Relaxed structures from a DFT study of TaN (P-6m2); WC-type structure, in compression along [2-1-10]

They can include metastable forms, forms that only their symmetry keeps from distorting, and reference structures, such as a clean host or a free molecule. Many lattices were held, and may come from another functional.

The crystal (TaN), relaxed in r2SCAN with its compressive strain held at 0.8% and its other strains free:
{"group": "Amm2", "cell": {"a": 2.888, "b": 2.912, "c": 5.097}, "sites": [["N", "2b", 0.5, 0, 0.3332], ["Ta", "2a", 0, 0, 0.0001]]}

The crystal (TaN), relaxed in r2SCAN with its compressive strain held at 2% and its other strains free:
{"group": "Amm2", "cell": {"a": 2.892, "b": 2.877, "c": 5.114}, "sites": [["N", "2b", 0.5, 0, 0.6669], ["Ta", "2a", 0, 0, 0.9997]]}

The crystal (TaN), relaxed in r2SCAN with its compressive strain held at 4% and its other strains free:
{"group": "Amm2", "cell": {"a": 2.901, "b": 2.818, "c": 5.139}, "sites": [["N", "2b", 0.5, 0, 0.6672], ["Ta", "2a", 0, 0, 0.9994]]}

The crystal (TaN), relaxed in r2SCAN with its compressive strain held at 6% and its other strains free:
{"group": "Amm2", "cell": {"a": 2.911, "b": 2.76, "c": 5.158}, "sites": [["N", "2b", 0.5, 0, 0.6676], ["Ta", "2a", 0, 0, 0.9991]]}

The crystal (TaN), relaxed in r2SCAN with its compressive strain held at 8% and its other strains free:
{"group": "Amm2", "cell": {"a": 2.921, "b": 2.701, "c": 5.187}, "sites": [["N", "2b", 0.5, 0, 0.6681], ["Ta", "2a", 0, 0, 0.9986]]}

The crystal (TaN), relaxed in r2SCAN with its compressive strain held at 10% and its other strains free:
{"group": "Amm2", "cell": {"a": 2.931, "b": 2.642, "c": 5.209}, "sites": [["N", "2b", 0.5, 0, 0.3315], ["Ta", "2a", 0, 0, 0.0019]]}

The crystal (TaN), relaxed in r2SCAN with its compressive strain held at 12% and its other strains free:
{"group": "Amm2", "cell": {"a": 2.943, "b": 2.584, "c": 5.233}, "sites": [["N", "2b", 0.5, 0, 0.3308], ["Ta", "2a", 0, 0, 0.0025]]}

The crystal (TaN), relaxed in r2SCAN with its compressive strain held at 14% and its other strains free:
{"group": "Amm2", "cell": {"a": 2.954, "b": 2.525, "c": 5.256}, "sites": [["N", "2b", 0.5, 0, 0.3303], ["Ta", "2a", 0, 0, 0.003]]}

The crystal (TaN), relaxed in r2SCAN with its compressive strain held at 16% and its other strains free:
{"group": "Amm2", "cell": {"a": 2.968, "b": 2.466, "c": 5.282}, "sites": [["N", "2b", 0.5, 0, 0.3296], ["Ta", "2a", 0, 0, 0.0037]]}

The crystal (TaN), relaxed in r2SCAN with its compressive strain held at 18% and its other strains free:
{"group": "Amm2", "cell": {"a": 2.979, "b": 2.407, "c": 5.307}, "sites": [["N", "2b", 0.5, 0, 0.3291], ["Ta", "2a", 0, 0, 0.0043]]}

The crystal (TaN), relaxed in r2SCAN with its compressive strain held at 20% and its other strains free:
{"group": "Amm2", "cell": {"a": 2.997, "b": 2.349, "c": 5.334}, "sites": [["N", "2b", 0.5, 0, 0.3281], ["Ta", "2a", 0, 0, 0.0053]]}

The crystal (TaN), relaxed in r2SCAN with its compressive strain held at 22% and its other strains free:
{"group": "Amm2", "cell": {"a": 3.01, "b": 2.29, "c": 5.354}, "sites": [["N", "2b", 0.5, 0, 0.3275], ["Ta", "2a", 0, 0, 0.0058]]}

The crystal (TaN), relaxed in r2SCAN with its compressive strain held at 24% and its other strains free:
{"group": "Amm2", "cell": {"a": 3.1, "b": 2.231, "c": 5.377}, "sites": [["N", "2b", 0.5, 0, 0.3218], ["Ta", "2a", 0, 0, 0.0115]]}

The crystal (TaN), relaxed in r2SCAN with its compressive strain held at 26% and its other strains free:
{"group": "Amm2", "cell": {"a": 3.236, "b": 2.173, "c": 5.373}, "sites": [["N", "2b", 0.5, 0, 0.3211], ["Ta", "2a", 0, 0, 0.0123]]}

The crystal (TaN), relaxed in r2SCAN with its compressive strain held at 23.42% and its other strains free:
{"group": "Amm2", "cell": {"a": 3.053, "b": 2.248, "c": 5.372}, "sites": [["N", "2b", 0.5, 0, 0.3248], ["Ta", "2a", 0, 0, 0.0085]]}

The crystal (TaN), relaxed in r2SCAN with its compressive strain held at 22.84% and its other strains free:
{"group": "Amm2", "cell": {"a": 3.031, "b": 2.265, "c": 5.361}, "sites": [["N", "2b", 0.5, 0, 0.3271], ["Ta", "2a", 0, 0, 0.0062]]}

The crystal (TaN), relaxed in PBEsol with its compressive strain held at 0.8% and its other strains free:
{"group": "Amm2", "cell": {"a": 2.875, "b": 2.902, "c": 5.078}, "sites": [["N", "2b", 0.5, 0, 0.3332], ["Ta", "2a", 0, 0, 0.0002]]}

The crystal (TaN), relaxed in PBEsol with its compressive strain held at 2% and its other strains free:
{"group": "Amm2", "cell": {"a": 2.88, "b": 2.867, "c": 5.095}, "sites": [["N", "2b", 0.5, 0, 0.6671], ["Ta", "2a", 0, 0, 0.9996]]}

The crystal (TaN), relaxed in PBEsol with its compressive strain held at 4% and its other strains free:
{"group": "Amm2", "cell": {"a": 2.889, "b": 2.808, "c": 5.12}, "sites": [["N", "2b", 0.5, 0, 0.3325], ["Ta", "2a", 0, 0, 0.0008]]}

The crystal (TaN), relaxed in PBEsol with its compressive strain held at 6% and its other strains free:
{"group": "Amm2", "cell": {"a": 2.899, "b": 2.75, "c": 5.145}, "sites": [["N", "2b", 0.5, 0, 0.3319], ["Ta", "2a", 0, 0, 0.0014]]}

The crystal (TaN), relaxed in PBEsol with its compressive strain held at 8% and its other strains free:
{"group": "Amm2", "cell": {"a": 2.908, "b": 2.691, "c": 5.169}, "sites": [["N", "2b", 0.5, 0, 0.3313], ["Ta", "2a", 0, 0, 0.002]]}

The crystal (TaN), relaxed in PBEsol with its compressive strain held at 10% and its other strains free:
{"group": "Amm2", "cell": {"a": 2.919, "b": 2.633, "c": 5.192}, "sites": [["N", "2b", 0.5, 0, 0.3306], ["Ta", "2a", 0, 0, 0.0027]]}

The crystal (TaN), relaxed in PBEsol with its compressive strain held at 12% and its other strains free:
{"group": "Amm2", "cell": {"a": 2.93, "b": 2.574, "c": 5.213}, "sites": [["N", "2b", 0.5, 0, 0.33], ["Ta", "2a", 0, 0, 0.0034]]}

The crystal (TaN), relaxed in PBEsol with its compressive strain held at 14% and its other strains free:
{"group": "Amm2", "cell": {"a": 2.942, "b": 2.516, "c": 5.239}, "sites": [["N", "2b", 0.5, 0, 0.3291], ["Ta", "2a", 0, 0, 0.0042]]}

The crystal (TaN), relaxed in PBEsol with its compressive strain held at 16% and its other strains free:
{"group": "Amm2", "cell": {"a": 2.954, "b": 2.457, "c": 5.263}, "sites": [["N", "2b", 0.5, 0, 0.3283], ["Ta", "2a", 0, 0, 0.005]]}

The crystal (TaN), relaxed in PBEsol with its compressive strain held at 18% and its other strains free:
{"group": "Amm2", "cell": {"a": 2.968, "b": 2.399, "c": 5.289}, "sites": [["N", "2b", 0.5, 0, 0.3274], ["Ta", "2a", 0, 0, 0.006]]}

The crystal (TaN), relaxed in PBEsol with its compressive strain held at 20% and its other strains free:
{"group": "Amm2", "cell": {"a": 2.982, "b": 2.34, "c": 5.314}, "sites": [["N", "2b", 0.5, 0, 0.3262], ["Ta", "2a", 0, 0, 0.0071]]}

The crystal (TaN), relaxed in PBEsol with its compressive strain held at 22% and its other strains free:
{"group": "Amm2", "cell": {"a": 2.997, "b": 2.282, "c": 5.334}, "sites": [["N", "2b", 0.5, 0, 0.3252], ["Ta", "2a", 0, 0, 0.0081]]}

The crystal (TaN), relaxed in PBEsol with its compressive strain held at 24% and its other strains free:
{"group": "Amm2", "cell": {"a": 3.087, "b": 2.223, "c": 5.37}, "sites": [["N", "2b", 0.5, 0, 0.3186], ["Ta", "2a", 0, 0, 0.0147]]}

The crystal (TaN), relaxed in PBEsol with its compressive strain held at 22.68% and its other strains free:
{"group": "Amm2", "cell": {"a": 3.012, "b": 2.262, "c": 5.354}, "sites": [["N", "2b", 0.5, 0, 0.3232], ["Ta", "2a", 0, 0, 0.0102]]}

The crystal (TaN), relaxed in PBEsol with its compressive strain held at 23.34% and its other strains free:
{"group": "Amm2", "cell": {"a": 3.03, "b": 2.242, "c": 5.371}, "sites": [["N", "2b", 0.5, 0, 0.3205], ["Ta", "2a", 0, 0, 0.0128]]}

The crystal (TaN), relaxed in RPBE with its compressive strain held at 0.8% and its other strains free:
{"group": "Amm2", "cell": {"a": 2.916, "b": 2.94, "c": 5.146}, "sites": [["N", "2b", 0.5, 0, 0.3332], ["Ta", "2a", 0, 0, 0.0001]]}

The crystal (TaN), relaxed in RPBE with its compressive strain held at 2% and its other strains free:
{"group": "Amm2", "cell": {"a": 2.92, "b": 2.905, "c": 5.163}, "sites": [["N", "2b", 0.5, 0, 0.3331], ["Ta", "2a", 0, 0, 0.0003]]}

The crystal (TaN), relaxed in RPBE with its compressive strain held at 4% and its other strains free:
{"group": "Amm2", "cell": {"a": 2.929, "b": 2.845, "c": 5.189}, "sites": [["N", "2b", 0.5, 0, 0.6672], ["Ta", "2a", 0, 0, 0.9995]]}

The crystal (TaN), relaxed in RPBE with its compressive strain held at 6% and its other strains free:
{"group": "Amm2", "cell": {"a": 2.939, "b": 2.786, "c": 5.208}, "sites": [["N", "2b", 0.5, 0, 0.3325], ["Ta", "2a", 0, 0, 0.0008]]}

The crystal (TaN), relaxed in RPBE with its compressive strain held at 8% and its other strains free:
{"group": "Amm2", "cell": {"a": 2.949, "b": 2.727, "c": 5.237}, "sites": [["N", "2b", 0.5, 0, 0.668], ["Ta", "2a", 0, 0, 0.9987]]}

The crystal (TaN), relaxed in RPBE with its compressive strain held at 10% and its other strains free:
{"group": "Amm2", "cell": {"a": 2.959, "b": 2.668, "c": 5.259}, "sites": [["N", "2b", 0.5, 0, 0.3316], ["Ta", "2a", 0, 0, 0.0017]]}

The crystal (TaN), relaxed in RPBE with its compressive strain held at 12% and its other strains free:
{"group": "Amm2", "cell": {"a": 2.971, "b": 2.608, "c": 5.283}, "sites": [["N", "2b", 0.5, 0, 0.331], ["Ta", "2a", 0, 0, 0.0024]]}

The crystal (TaN), relaxed in RPBE with its compressive strain held at 14% and its other strains free:
{"group": "Amm2", "cell": {"a": 2.982, "b": 2.549, "c": 5.307}, "sites": [["N", "2b", 0.5, 0, 0.3304], ["Ta", "2a", 0, 0, 0.0029]]}

The crystal (TaN), relaxed in RPBE with its compressive strain held at 16% and its other strains free:
{"group": "Amm2", "cell": {"a": 2.996, "b": 2.49, "c": 5.332}, "sites": [["N", "2b", 0.5, 0, 0.3297], ["Ta", "2a", 0, 0, 0.0036]]}

The crystal (TaN), relaxed in RPBE with its compressive strain held at 18% and its other strains free:
{"group": "Amm2", "cell": {"a": 3.009, "b": 2.43, "c": 5.36}, "sites": [["N", "2b", 0.5, 0, 0.3291], ["Ta", "2a", 0, 0, 0.0042]]}

The crystal (TaN), relaxed in RPBE with its compressive strain held at 20% and its other strains free:
{"group": "Amm2", "cell": {"a": 3.025, "b": 2.371, "c": 5.386}, "sites": [["N", "2b", 0.5, 0, 0.3282], ["Ta", "2a", 0, 0, 0.0051]]}

The crystal (TaN), relaxed in RPBE with its compressive strain held at 22% and its other strains free:
{"group": "Amm2", "cell": {"a": 3.04, "b": 2.312, "c": 5.41}, "sites": [["N", "2b", 0.5, 0, 0.3273], ["Ta", "2a", 0, 0, 0.006]]}

The crystal (TaN), relaxed in RPBE with its compressive strain held at 24% and its other strains free:
{"group": "Amm2", "cell": {"a": 3.138, "b": 2.253, "c": 5.439}, "sites": [["N", "2b", 0.5, 0, 0.3208], ["Ta", "2a", 0, 0, 0.0126]]}

The crystal (TaN), relaxed in RPBE with its compressive strain held at 23.32% and its other strains free:
{"group": "Amm2", "cell": {"a": 3.088, "b": 2.273, "c": 5.432}, "sites": [["N", "2b", 0.5, 0, 0.3237], ["Ta", "2a", 0, 0, 0.0096]]}

The crystal (TaN), relaxed in RPBE with its compressive strain held at 22.64% and its other strains free:
{"group": "Amm2", "cell": {"a": 3.057, "b": 2.293, "c": 5.416}, "sites": [["N", "2b", 0.5, 0, 0.3269], ["Ta", "2a", 0, 0, 0.0064]]}
